Relaxed structures from a DFT study of these cases:
- a Ga vacancy near the interface of amorphous Al2O3 on amorphous InGaZnO4
- a Ga vacancy with added H near the interface of amorphous Al2O3 on amorphous InGaZnO4

They can include metastable forms and reference structures, such as a clean host or a free molecule. Learned potentials proposed many of the starting structures, and made any amorphous part.

A periodic cell (Al52Ga19In20O158Zn20, charge +2, net moment 1 μB), relaxed in r2SCAN:
269
Lattice="11 0 0 0 11 0 0 0 25.6374" pbc="T T T"
O 7.583 9.484 0.225
Ga 8.296 3.734 0.312
O 0.273 9.912 0.258
In 2.578 3.938 0.51
O 5.69 7.185 0.636
Zn 6.935 0.247 0.677
Zn 3.547 0.514 0.674
Ga 5.702 5.304 1.067
O 8.978 5.307 1.083
In 3.574 7.503 1.097
O 1.387 7.707 1.139
In 9.408 9.073 1.067
O 5.866 3.221 1.18
In 10.95 6.131 1.156
O 3.849 5.367 1.349
O 3.088 2.179 1.645
O 9.075 2.643 1.619
Zn 10.976 2.89 1.64
O 3.335 9.81 1.632
O 0.415 0.969 1.756
Zn 1.459 9.618 1.856
O 0.934 4.461 2.184
O 5.825 0.265 2.354
O 9.622 7.515 2.544
O 8.799 10.573 2.499
Ga 5.789 2.092 2.564
O 6.406 5.559 2.857
Zn 8.447 5.776 2.935
Ga 10.374 0.294 3.091
O 4.305 7.676 3.102
Ga 2.831 1.998 3.436
Zn 8.83 2.856 3.512
O 0.386 9.707 3.508
In 4.272 9.864 3.525
O 1.039 6.713 3.724
O 7.141 2.065 3.842
O 4.585 2.673 3.882
Zn 4.965 4.679 3.905
Ga 1.323 4.872 3.972
Ga 10.7 7.96 3.987
In 7.379 10.89 4.144
O 2.918 0.367 4.237
O 9.376 4.528 4.242
Zn 2.859 7.122 4.265
In 6.04 7.302 4.306
O 1.648 3.005 4.381
O 10.099 1.44 4.509
O 6.037 9.36 4.47
O 3.211 5.191 4.591
Zn 1.592 10.14 5.028
O 7.907 6.862 5.085
O 2.976 8.822 5.137
Ga 5.732 2.4 5.459
O 6.191 4.208 5.472
Zn 0.107 2.94 5.64
O 8.689 10.04 5.585
O 10.601 8.115 5.784
O 0.828 4.897 5.899
O 6.54 0.857 5.952
In 8.384 4.963 5.991
O 5.073 6.843 6.17
In 2.763 4.035 6.359
In 9.782 0.522 6.494
O 4.14 2.373 6.596
Zn 0.3 6.541 6.743
In 8.639 8.192 6.67
O 0.849 10.74 6.734
Zn 2.707 0.902 7.008
O 9.695 2.65 7.019
In 3.772 8.203 6.998
Zn 5.724 5.304 7.119
O 1.487 2.541 7.191
O 4.179 10.331 7.287
O 9.421 6.257 7.438
O 1.736 7.656 7.551
In 6.388 10.722 7.649
O 7.387 4.429 7.784
Ga 0.859 9.238 7.873
O 4.093 4.554 8.05
O 7.089 8.757 8.021
O 8.431 0.412 8.138
In 8.054 2.537 8.515
Ga 4.41 2.59 8.517
O 6.071 1.806 8.657
O 10.183 9.057 8.662
In 0.18 3.074 8.764
O 3.277 1.148 9.037
Zn 8.434 5.525 9.076
O 4.136 8.266 9.12
Ga 3.866 10.243 9.149
O 1.958 9.816 9.315
O 10.896 1.167 9.562
O 6.128 6.05 9.602
O 9.381 3.786 9.673
Ga 4.594 5.152 9.787
In 6.194 8.124 9.864
O 5.601 10.358 9.886
O 1.636 3.983 9.978
In 9.348 10.895 9.963
Zn 1.609 0.561 10.059
Ga 10.2 7.956 10.183
O 4.47 3.37 10.335
O 8.668 6.971 10.348
Zn 2.484 8.062 10.286
Zn 6.089 1.205 10.572
O 8.029 1.45 10.593
O 0.764 7.101 10.58
O 3.383 6.2 10.86
Ga 2.814 3.051 11.151
O 9.855 9.425 11.34
In 1.017 5.274 11.595
O 2.126 1.444 11.656
In 9.132 2.784 11.729
O 3.194 9.361 11.731
O 6.054 8.416 11.977
Zn 8.338 6.344 12.137
O 4.142 6.513 12.111
O 5.158 1.066 12.223
Zn 5.015 10.106 12.198
O 10.893 3.619 12.295
O 8.099 4.536 12.406
O 2.69 4.23 12.545
O 10.096 1.02 12.795
Ga 0.902 1.351 13.011
O 3.345 6.986 12.968
Ga 9.854 9.136 13.164
Ga 2.183 9.343 13.207
O 8.473 7.823 13.366
O 0.588 8.362 13.411
Ga 5.92 1.912 13.618
O 0.31 5.695 13.583
O 7.758 2.171 13.717
Ga 6.734 8.437 13.716
O 5.789 3.765 13.875
Zn 3.951 4.271 13.895
Al 7.68 4.029 14.042
O 1.571 10.891 13.952
Al 0.005 4.024 14.097
O 6.321 10.186 14.06
O 0.989 2.565 14.333
Al 0.592 7.046 14.607
O 9.569 9.992 14.734
In 9.3 1.097 14.812
O 9.386 3.747 14.868
O 3.14 9.134 14.867
O 7.47 5.595 14.981
O 5.735 7.627 15.217
O 4.148 5.752 15.325
O 5.325 1.434 15.356
O 2.043 6.789 15.508
Al 3.736 7.548 15.466
Al 6.214 10.917 15.649
O 3.152 3.471 15.71
O 10.271 7.266 15.713
Al 2.072 10.448 15.65
Al 5.857 5.744 15.795
O 0.704 4.322 16.006
Al 8.676 6.514 16.007
Al 1.387 2.534 16.068
Al 2.419 5.105 16.079
O 7.825 0.353 16.236
Al 9.893 9.002 16.22
O 2.318 1.055 16.283
O 0.603 9.645 16.334
Al 4.648 2.752 16.396
O 8.21 8.248 16.354
O 10.564 1.907 16.495
Al 9.759 3.567 16.694
O 5.784 4.115 16.682
O 5.537 9.742 16.77
Al 6.56 8.241 16.93
O 8.911 5.164 17.163
O 8.065 2.825 17.28
O 3.92 7.699 17.311
O 6.625 6.405 17.36
Al 7.27 4.359 17.619
O 2.807 10.179 17.589
Al 7.887 1.163 17.8
O 2.501 5.272 17.828
O 4.323 2.007 17.931
Al 4.255 9.334 17.899
O 1.572 2.641 18.015
Al 1.061 9.616 18.043
Al 2.67 1.107 18.127
Al 2.739 6.9 18.409
O 10.176 9.129 18.407
O 10.332 3.543 18.487
O 6.472 0.529 18.647
Al 10.902 1.808 18.607
O 1.39 7.989 18.573
O 9.343 0.821 18.736
Al 1.151 4.337 18.654
O 6.733 8.519 18.709
O 0.932 0.234 18.776
O 0.117 5.782 18.855
Al 9.456 5.082 19.212
Al 7.201 6.803 19.153
O 7.473 4.782 19.323
O 8.946 6.878 19.31
Al 10.699 7.465 19.25
Al 5.136 1.538 19.481
Al 9.483 10.299 19.615
O 4.556 9.352 19.661
Al 6.389 9.978 19.822
O 3.368 0.897 19.852
O 3.471 6.744 19.986
O 1.874 4.269 20.345
O 0.473 1.931 20.401
O 5.956 6.406 20.362
O 6.014 2.821 20.451
O 8.014 10.18 20.502
Al 0.991 0.214 20.69
Al 6.161 4.639 20.806
Al 4.859 7.77 20.797
O 2.088 9.78 20.829
O 5.578 0.372 20.888
O 9.779 4.738 20.93
O 0.125 7.501 20.976
O 10.478 10.345 21.025
Al 3.771 10.5 20.96
Al 2.952 5.479 21.1
Al 1.289 3.008 21.475
O 6.218 8.802 21.461
O 4.383 4.571 21.642
Al 6.615 1.677 21.83
Al 0.056 5.811 21.814
Al 1.674 8.198 21.777
O 3.613 8.27 22.028
Al 7.611 9.633 22.144
O 8.284 2.351 22.247
O 1.819 6.299 22.172
O 7.204 4.865 22.304
Al 8.894 4.21 22.395
O 0.997 0.496 22.498
O 2.688 2.471 22.495
O 0.416 3.976 22.633
Al 10.619 10.253 22.847
O 3.869 10.957 22.759
Al 4.144 3.371 22.928
O 6.998 0.115 23.009
O 9.082 9.088 22.977
O 5.615 2.404 23.131
O 9.785 5.958 23.082
Al 2.459 0.866 23.306
O 0.782 8.883 23.273
O 5.035 6.456 23.564
Al 6.586 5.769 23.711
Al 4.146 7.92 23.656
Al 5.355 10.845 23.744
Al 9.28 7.475 23.768
Al 8.718 1.728 23.871
O 10.013 0.533 24.173
O 9.32 3.548 24.21
O 7.582 7.18 24.195
Al 0.108 3.927 24.337
O 5.364 9.139 24.253
O 4.061 3.478 24.694
O 2.831 8.053 24.786
O 2.141 0.521 24.961
Al 5.718 2.65 25.027
Al 1.046 8.403 25.018
O 6.689 4.611 25.095
O 5.198 0.817 25.237
O 7.51 1.956 25.177
O 1.009 5.142 25.215
O 10.274 7.667 25.229
Al 6.56 8.234 25.205
O 0.586 2.57 25.354
Al 0.442 0.738 25.514

A periodic cell (Al52Ga19In20O158Zn20, net moment 1 μB), relaxed in r2SCAN:
269
Lattice="11 0 0 0 11 0 0 0 25.6374" pbc="T T T"
O 7.588 9.482 0.219
Ga 8.297 3.735 0.317
O 0.292 9.915 0.251
In 2.573 3.933 0.496
Zn 6.942 0.245 0.695
Zn 3.571 0.515 0.686
O 5.714 7.173 0.655
Ga 5.694 5.288 1.092
O 8.968 5.312 1.085
In 3.583 7.499 1.093
O 1.393 7.708 1.13
In 9.418 9.086 1.065
O 5.867 3.216 1.188
In 10.947 6.136 1.16
O 3.84 5.372 1.308
O 3.096 2.185 1.634
O 9.076 2.646 1.619
Zn 10.977 2.884 1.649
O 3.354 9.788 1.602
O 0.408 0.966 1.752
Zn 1.477 9.62 1.86
O 0.926 4.464 2.166
O 5.812 0.279 2.34
O 9.624 7.514 2.524
O 8.8 10.578 2.491
Ga 5.798 2.101 2.591
O 6.388 5.532 2.882
Zn 8.427 5.785 2.944
Ga 10.378 0.286 3.103
O 4.295 7.658 3.102
Ga 2.833 1.995 3.427
Zn 8.835 2.845 3.522
O 0.392 9.699 3.497
In 4.271 9.85 3.513
O 1.046 6.707 3.699
O 7.151 2.054 3.856
O 4.582 2.659 3.903
Zn 4.987 4.668 4.005
Ga 1.326 4.861 3.957
Ga 10.703 7.951 3.97
O 2.882 0.332 4.147
O 9.325 4.533 4.248
In 7.384 10.898 4.172
O 1.617 2.986 4.334
Zn 2.861 7.109 4.295
In 6.008 7.296 4.347
O 6.047 9.354 4.425
O 10.086 1.431 4.511
O 3.194 5.17 4.575
Zn 1.598 10.132 5.047
O 7.889 6.873 5.076
O 2.993 8.823 5.13
Ga 5.679 2.381 5.53
Zn 0.073 2.922 5.622
O 6.155 4.187 5.565
O 8.712 10.049 5.576
O 10.577 8.087 5.751
O 0.802 4.869 5.859
O 6.484 0.818 5.954
In 8.29 4.967 5.982
O 5.026 6.813 6.181
In 2.73 4.001 6.349
In 9.782 0.502 6.553
O 4.083 2.322 6.6
Zn 0.293 6.519 6.71
In 8.64 8.21 6.686
O 0.825 10.691 6.739
O 9.662 2.614 7.02
In 3.757 8.21 7.028
Zn 2.672 0.866 7.078
O 1.434 2.48 7.126
O 4.108 10.342 7.321
Zn 5.688 5.402 7.376
O 9.43 6.248 7.401
O 1.715 7.641 7.496
In 6.314 10.729 7.697
O 7.41 4.459 7.824
Ga 0.819 9.193 7.902
O 3.952 4.506 8.014
O 7.027 8.741 7.969
O 8.362 0.41 8.156
Ga 4.338 2.628 8.546
In 8.016 2.551 8.514
O 6.02 1.858 8.628
O 10.079 9.028 8.566
In 0.183 2.985 8.752
Zn 8.585 5.486 9.041
O 3.231 1.136 9.08
O 4.14 8.32 9.123
Ga 3.825 10.228 9.224
O 1.893 9.744 9.341
O 5.791 6.028 9.381
O 10.87 1.054 9.474
O 9.412 3.766 9.654
Ga 4.195 5.252 9.81
In 6.177 8.036 9.832
O 5.603 10.419 9.87
O 1.623 3.789 9.97
In 9.249 10.936 10.002
Zn 1.56 0.482 10.109
Ga 10.013 7.959 10.109
O 8.418 7.006 10.244
O 4.422 3.41 10.329
Zn 2.469 7.986 10.344
Zn 6.03 1.293 10.551
O 7.988 1.535 10.594
O 2.922 6.164 10.643
O 0.499 7.098 10.572
Ga 2.824 2.969 11.193
O 9.728 9.416 11.298
In 1.156 5.3 11.497
O 2.111 1.368 11.676
In 9.162 2.827 11.722
O 3.214 9.508 11.652
O 6.163 8.485 11.912
Zn 8.29 6.374 12.081
Zn 5.066 10.132 12.129
O 5.174 1.111 12.232
O 10.928 3.657 12.248
O 8.119 4.569 12.392
O 2.726 4.132 12.594
O 10.092 1.04 12.754
O 4.458 6.586 12.752
Ga 0.905 1.317 13.03
Ga 9.903 9.086 13.106
Ga 2.311 9.329 13.204
O 3.657 7.4 13.427
O 8.495 7.798 13.352
O 0.653 8.365 13.382
Ga 5.92 1.974 13.623
Zn 4.192 4.698 13.568
O 0.476 5.676 13.553
O 7.777 2.197 13.73
Ga 6.742 8.429 13.686
O 5.85 3.817 13.887
O 1.536 10.844 13.947
Al 0.058 4.035 14.028
Al 7.725 4.056 14.038
O 6.323 10.172 14.052
O 0.961 2.543 14.341
Al 0.664 7.033 14.568
O 9.576 9.993 14.645
In 9.319 1.112 14.792
O 9.436 3.798 14.832
O 7.493 5.592 15.007
O 3.124 9.196 14.961
O 5.797 7.624 15.236
O 5.348 1.453 15.351
O 4.168 5.714 15.393
Al 3.744 7.529 15.363
O 2.048 6.782 15.569
O 10.287 7.264 15.617
Al 2.015 10.446 15.649
Al 6.223 10.925 15.628
O 3.112 3.435 15.791
Al 5.874 5.738 15.825
Al 8.712 6.509 15.991
Al 1.433 2.547 16.065
O 0.696 4.309 16.056
Al 2.47 5.082 16.073
Al 9.896 8.993 16.092
O 7.848 0.34 16.216
O 2.292 1.029 16.298
Al 4.638 2.77 16.382
O 8.255 8.244 16.373
O 0.547 9.664 16.372
O 10.571 1.901 16.495
Al 9.846 3.602 16.658
O 5.807 4.105 16.711
O 5.565 9.763 16.779
Al 6.579 8.244 16.915
O 8.113 2.828 17.247
O 8.955 5.176 17.166
O 3.954 7.699 17.282
O 6.658 6.405 17.376
Al 7.314 4.348 17.606
O 2.787 10.177 17.642
Al 7.921 1.17 17.772
O 2.523 5.263 17.837
O 4.336 1.977 17.916
Al 4.248 9.333 17.86
O 1.579 2.621 18.044
Al 2.673 1.091 18.127
Al 1.038 9.606 18.079
Al 2.768 6.904 18.364
O 10.351 3.546 18.491
O 10.219 9.12 18.535
O 6.511 0.547 18.646
Al 10.914 1.811 18.605
Al 1.171 4.335 18.638
O 1.41 7.974 18.577
O 9.353 0.826 18.747
O 6.768 8.525 18.704
O 0.924 0.232 18.81
O 0.138 5.779 18.89
Al 7.226 6.806 19.14
Al 9.479 5.072 19.216
O 7.498 4.76 19.32
O 8.963 6.861 19.338
Al 10.716 7.466 19.277
Al 5.152 1.536 19.462
O 4.576 9.357 19.64
Al 9.5 10.316 19.647
Al 6.409 9.987 19.796
O 3.378 0.906 19.863
O 3.496 6.749 19.96
O 1.897 4.266 20.341
O 0.473 1.937 20.425
O 5.981 6.406 20.352
O 6.02 2.819 20.451
O 8.019 10.19 20.514
Al 0.996 0.223 20.709
Al 6.184 4.639 20.787
Al 4.874 7.776 20.764
O 2.095 9.784 20.845
O 5.591 0.37 20.878
O 9.794 4.724 20.942
Al 3.785 10.501 20.945
O 0.132 7.501 21.006
Al 2.973 5.486 21.072
O 10.473 10.38 21.072
Al 1.314 3.015 21.471
O 6.226 8.796 21.462
O 4.402 4.58 21.634
Al 6.619 1.673 21.821
Al 0.076 5.802 21.817
Al 1.688 8.196 21.78
O 3.632 8.257 22.017
Al 7.616 9.629 22.142
O 8.288 2.345 22.248
O 1.845 6.295 22.162
O 7.213 4.863 22.303
Al 8.897 4.203 22.393
O 1.018 0.495 22.524
O 2.712 2.468 22.491
O 0.452 3.983 22.639
O 3.888 10.95 22.758
Al 4.162 3.378 22.918
Al 10.632 10.257 22.869
O 7.005 0.111 23.011
O 9.084 9.085 22.988
O 5.63 2.41 23.127
O 9.802 5.952 23.089
Al 2.486 0.869 23.311
O 0.793 8.88 23.28
O 5.043 6.442 23.587
Al 4.158 7.909 23.646
Al 6.594 5.757 23.716
Al 5.367 10.831 23.746
Al 9.289 7.47 23.767
Al 8.72 1.725 23.872
O 10.019 0.535 24.185
O 9.328 3.544 24.205
O 7.593 7.166 24.199
Al 0.112 3.933 24.335
O 5.374 9.125 24.256
O 4.067 3.473 24.686
O 2.842 8.044 24.775
O 2.163 0.534 24.969
Al 5.725 2.649 25.027
Al 1.058 8.4 25.02
O 6.692 4.596 25.096
O 5.209 0.814 25.228
O 7.517 1.953 25.18
O 1.004 5.152 25.21
O 10.278 7.672 25.229
Al 6.57 8.22 25.212
O 0.597 2.576 25.353
Al 0.46 0.743 25.517

A periodic cell (Al52Ga19In20O158Zn20, charge +3), relaxed in r2SCAN:
269
Lattice="11 0 0 0 11 0 0 0 25.6374" pbc="T T T"
O 7.579 9.475 0.229
Ga 8.287 3.728 0.287
O 0.269 9.905 0.258
In 2.581 3.936 0.51
O 5.688 7.18 0.639
Zn 6.914 0.229 0.673
Zn 3.536 0.511 0.673
Ga 5.7 5.299 1.065
O 8.98 5.291 1.085
In 3.572 7.5 1.097
O 1.386 7.702 1.141
In 9.406 9.068 1.067
O 5.86 3.215 1.179
In 10.956 6.125 1.152
O 3.85 5.362 1.362
O 3.075 2.174 1.649
O 9.083 2.683 1.628
Zn 10.994 2.882 1.638
O 3.332 9.808 1.637
O 0.402 0.962 1.753
Zn 1.456 9.612 1.854
O 0.933 4.462 2.189
O 5.82 0.257 2.358
O 9.625 7.503 2.543
O 8.801 10.569 2.502
Ga 5.792 2.085 2.562
O 6.411 5.555 2.854
Zn 8.45 5.769 2.939
Ga 10.376 0.283 3.098
O 4.31 7.674 3.1
Ga 2.832 1.997 3.442
Zn 8.836 2.845 3.528
O 0.388 9.699 3.513
In 4.276 9.866 3.525
O 1.048 6.711 3.733
O 7.146 2.053 3.837
O 4.588 2.67 3.881
Zn 4.963 4.673 3.888
Ga 1.326 4.871 3.977
Ga 10.703 7.952 3.985
In 7.381 10.882 4.143
O 9.387 4.523 4.238
O 2.926 0.371 4.254
Zn 2.869 7.119 4.262
In 6.05 7.299 4.295
O 1.652 3.009 4.389
O 10.105 1.438 4.511
O 6.04 9.354 4.474
O 3.219 5.19 4.598
Zn 1.598 10.137 5.028
O 7.912 6.85 5.088
O 2.981 8.818 5.132
Ga 5.732 2.39 5.453
O 6.212 4.194 5.454
Zn 0.119 2.94 5.648
O 8.695 10.039 5.589
O 10.595 8.109 5.784
O 0.833 4.907 5.911
O 6.538 0.85 5.95
In 8.41 4.955 5.995
O 5.079 6.844 6.161
In 2.767 4.048 6.373
In 9.789 0.527 6.496
O 4.146 2.388 6.602
In 8.635 8.188 6.666
O 0.862 10.748 6.735
Zn 0.304 6.551 6.752
Zn 2.71 0.913 7
O 9.69 2.667 7.013
In 3.779 8.201 6.993
Zn 5.72 5.284 7.062
O 1.493 2.555 7.204
O 4.187 10.32 7.287
O 9.423 6.254 7.448
O 1.741 7.67 7.548
In 6.4 10.719 7.649
O 7.379 4.444 7.78
Ga 0.876 9.255 7.883
O 7.098 8.751 8.024
O 8.44 0.415 8.135
O 4.132 4.571 8.069
In 8.056 2.539 8.515
Ga 4.419 2.594 8.522
O 6.077 1.81 8.662
O 10.204 9.068 8.67
In 0.174 3.092 8.768
O 3.288 1.149 9.029
Zn 8.398 5.539 9.09
O 4.145 8.244 9.127
Ga 3.878 10.248 9.146
O 1.979 9.819 9.332
O 10.911 1.173 9.544
O 9.367 3.793 9.673
O 6.216 6.055 9.679
Ga 4.688 5.14 9.801
In 6.203 8.141 9.87
O 5.615 10.351 9.869
O 1.627 4.021 9.976
In 9.365 10.901 9.961
Zn 1.624 0.58 10.055
Ga 10.24 7.971 10.191
O 4.473 3.374 10.348
Zn 2.513 8.06 10.291
O 8.738 6.954 10.364
Zn 6.099 1.19 10.575
O 8.035 1.444 10.588
O 0.81 7.117 10.586
O 3.496 6.217 10.921
Ga 2.8 3.088 11.145
O 9.873 9.436 11.342
In 0.972 5.288 11.602
O 2.125 1.475 11.652
In 9.118 2.782 11.738
O 3.21 9.35 11.751
O 6.035 8.411 11.985
Zn 8.366 6.341 12.148
O 4.202 6.559 12.128
O 5.155 1.069 12.217
O 10.885 3.616 12.293
Zn 5.015 10.117 12.265
O 8.096 4.538 12.407
O 2.675 4.282 12.534
O 10.092 1.022 12.795
Ga 0.899 1.351 13.008
O 3.367 7.027 12.974
Ga 9.852 9.151 13.166
Ga 2.174 9.325 13.218
O 8.468 7.837 13.355
O 0.578 8.358 13.41
Ga 5.906 1.929 13.611
O 0.254 5.701 13.581
O 7.745 2.176 13.705
Ga 6.733 8.423 13.732
O 5.776 3.78 13.863
Zn 3.939 4.294 13.894
O 1.571 10.889 13.939
Al 7.673 4.035 14.042
Al 10.992 4.024 14.103
O 6.296 10.176 14.052
O 0.993 2.572 14.323
Al 0.572 7.044 14.609
O 9.561 9.999 14.737
In 9.289 1.104 14.812
O 9.374 3.733 14.869
O 3.137 9.14 14.87
O 7.468 5.6 14.98
O 5.73 7.625 15.216
O 5.313 1.438 15.343
O 4.144 5.753 15.329
O 2.037 6.784 15.486
Al 3.729 7.547 15.453
Al 2.068 10.454 15.645
Al 6.2 10.92 15.642
O 3.147 3.476 15.698
O 10.264 7.269 15.727
Al 5.854 5.745 15.796
O 0.696 4.324 15.994
Al 8.667 6.518 16.018
Al 1.381 2.534 16.063
Al 2.411 5.106 16.074
O 7.809 0.359 16.226
Al 9.886 9.008 16.226
O 2.315 1.059 16.276
O 8.199 8.254 16.347
O 0.6 9.649 16.327
Al 4.641 2.755 16.389
O 10.561 1.908 16.49
Al 9.749 3.563 16.695
O 5.782 4.115 16.675
O 5.531 9.744 16.767
Al 6.553 8.244 16.932
O 8.908 5.162 17.167
O 8.061 2.825 17.283
O 3.911 7.701 17.302
O 6.625 6.407 17.358
Al 7.263 4.357 17.62
O 2.802 10.184 17.586
Al 7.878 1.161 17.796
O 2.487 5.274 17.822
O 4.319 2.009 17.924
Al 4.247 9.335 17.894
O 1.568 2.64 18.009
Al 1.059 9.618 18.034
Al 2.668 1.108 18.12
Al 2.734 6.902 18.402
O 10.166 9.127 18.394
O 10.33 3.543 18.485
O 6.465 0.529 18.646
Al 10.897 1.805 18.604
O 1.381 7.989 18.568
O 9.337 0.818 18.728
Al 1.149 4.331 18.654
O 6.729 8.519 18.71
O 0.926 0.232 18.773
O 0.114 5.779 18.872
Al 9.448 5.076 19.214
Al 7.195 6.803 19.155
Al 10.693 7.467 19.237
O 7.467 4.784 19.323
O 8.944 6.877 19.311
Al 5.131 1.541 19.475
Al 9.476 10.297 19.608
O 4.551 9.354 19.658
O 3.364 0.902 19.847
Al 6.384 9.981 19.82
O 3.467 6.743 19.978
O 1.874 4.262 20.341
O 0.467 1.927 20.399
O 6.005 2.824 20.449
O 5.951 6.407 20.365
O 8.01 10.181 20.501
Al 0.987 0.209 20.685
Al 6.154 4.64 20.806
Al 4.854 7.774 20.791
O 2.091 9.78 20.829
O 5.573 0.375 20.887
O 9.768 4.73 20.932
O 0.124 7.496 20.971
O 10.479 10.327 21.016
Al 3.771 10.51 20.953
Al 2.951 5.475 21.088
Al 1.29 3 21.472
O 6.21 8.806 21.462
O 4.378 4.573 21.648
Al 6.606 1.678 21.824
Al 0.046 5.791 21.817
Al 1.68 8.204 21.779
O 3.607 8.251 22.031
Al 7.607 9.631 22.142
O 8.275 2.346 22.242
O 1.806 6.299 22.152
O 7.195 4.86 22.304
Al 8.879 4.195 22.393
O 0.989 0.49 22.494
O 2.685 2.463 22.495
O 0.421 3.977 22.629
Al 10.613 10.246 22.841
O 3.865 10.95 22.757
Al 4.139 3.366 22.929
O 7.001 0.116 23.013
O 9.078 9.081 22.973
O 5.61 2.399 23.132
O 9.78 5.955 23.081
Al 2.453 0.857 23.302
O 0.777 8.876 23.27
O 5.03 6.45 23.584
Al 6.583 5.765 23.711
Al 4.144 7.918 23.659
Al 5.351 10.842 23.739
Al 9.276 7.471 23.767
Al 8.702 1.706 23.862
O 10.005 0.521 24.169
O 9.315 3.539 24.202
O 7.58 7.173 24.198
Al 0.105 3.917 24.333
O 5.362 9.136 24.253
O 4.058 3.474 24.695
O 2.827 8.049 24.786
O 2.134 0.512 24.958
Al 5.71 2.641 25.027
Al 1.043 8.399 25.016
O 6.689 4.609 25.096
O 5.194 0.81 25.237
O 7.51 1.952 25.184
O 1.008 5.13 25.214
O 10.271 7.658 25.23
Al 6.556 8.228 25.204
O 0.576 2.559 25.35
Al 0.434 0.729 25.507
